Relaxed surfaces of BBe2LiO4 (I-4)

Miller indices refer to the conventional cell with roughly a = 3.9 Å, c = 7.3 Å. A slab's termination, or an adsorbate's site, needn't be the most stable one. Unless it was free, the lattice is the bulk crystal's, which may come from another functional.

A (102) slab (8 B, 16 Be, 8 Li and 32 O atoms), relaxed in r2SCAN with the first 32 atoms held:
64
Lattice="3.8023 0 0 0 10.7854 0 0 0 23.7607" pbc="T T F"
O 0.948 0.036 9.726
Be 1.901 1.356 9.91
B 1.901 4.052 9.91
O 0.953 5.216 9.939
Li 1.901 6.749 9.91
Be 1.901 9.445 9.91
O 1.101 2.784 9.986
O 0.8 8.173 9.99
O 2.849 4.088 11.074
Li 0 0.015 11.259
O 2.701 1.44 11.338
Be 0 2.712 11.259
Be 0 5.408 11.259
O 3.002 6.836 11.334
B 0 8.104 11.259
O 2.854 9.269 11.287
O 0.948 8.14 12.423
B 1.901 1.371 12.607
O 0.953 2.536 12.636
Li 1.901 4.068 12.607
Be 1.901 6.764 12.607
Be 1.901 9.46 12.607
O 1.101 0.103 12.683
O 0.8 5.492 12.686
O 2.849 1.407 13.771
Be 0 0.031 13.955
Be 0 2.727 13.955
O 3.002 4.155 14.031
B 0 5.424 13.955
O 2.854 6.588 13.984
Li 0 8.12 13.955
O 2.701 9.544 14.034
O 1.342 2.72 6.992
Li 1.903 9.482 7.01
O 0.763 0.105 7.301
O 1.092 5.466 7.296
O 1.081 7.861 7.321
Be 1.726 1.324 7.405
Be 1.802 4.05 7.389
B 1.71 6.699 7.562
Li 0.011 2.673 8.339
O 2.882 6.725 8.348
Be 0.016 8.152 8.523
B 0.004 10.778 8.517
O 2.856 1.159 8.59
Be 3.779 5.361 8.586
O 2.984 9.505 8.591
O 2.737 4.15 8.661
O 0.949 5.448 15.155
Be 1.904 4.144 15.32
B 1.873 9.477 15.31
O 0.952 10.653 15.314
Li 1.916 1.386 15.443
O 0.825 2.808 15.371
Be 1.95 6.753 15.393
O 1.09 8.243 15.419
Be 3.695 0.04 16.447
B 3.607 2.719 16.372
Be 3.599 8.159 16.407
O 2.801 9.565 16.482
O 2.843 3.806 16.632
O 2.869 6.894 16.649
O 3.285 1.457 16.806
Li 0.013 5.407 16.869

A (103) slab (5 B, 10 Be, 5 Li and 20 O atoms), relaxed in r2SCAN with the first 16 atoms held:
40
Lattice="3.8023 0 0 -1.9011 6.8668 0 0 0 24.3749" pbc="T T F"
Be 1.901 5.324 10.206
O 1.101 6.71 10.561
B 0 1.101 10.736
O 2.854 2.237 10.992
Li 0 3.745 11.265
O -1.101 5.126 11.623
Be 0 6.389 11.794
O 0.948 0.908 11.884
Be 1.901 2.166 12.324
O 1.101 3.552 12.678
B 1.901 4.81 12.853
O 0.953 5.946 13.11
Li 0 0.587 13.382
O 2.701 1.968 13.74
Be 0 3.231 13.912
O -0.953 4.616 14.001
Li 2.111 3.418 6.847
O 0.763 4.531 7.342
O 3.2 0.341 7.585
Be 1.692 5.764 7.739
Be -0.137 1.545 8.318
O 2.974 2.95 8.375
B 0.011 4.225 8.566
O -0.948 5.356 8.811
Li 1.901 0.042 9.004
O 0.839 1.44 9.511
Be 1.883 2.691 9.725
O 0.934 4.054 9.731
Be -0.015 5.901 14.443
O 1.102 0.404 14.755
B 1.885 1.611 14.997
O 0.958 2.778 15.204
Li 1.88 4.256 15.75
O 0.786 5.69 15.822
O 2.811 1.472 16.139
Be 3.714 0.092 16.177
Be -0.097 2.718 16.378
B -0.23 5.395 16.821
O -0.479 4.046 16.989
O -1.027 6.367 17.246
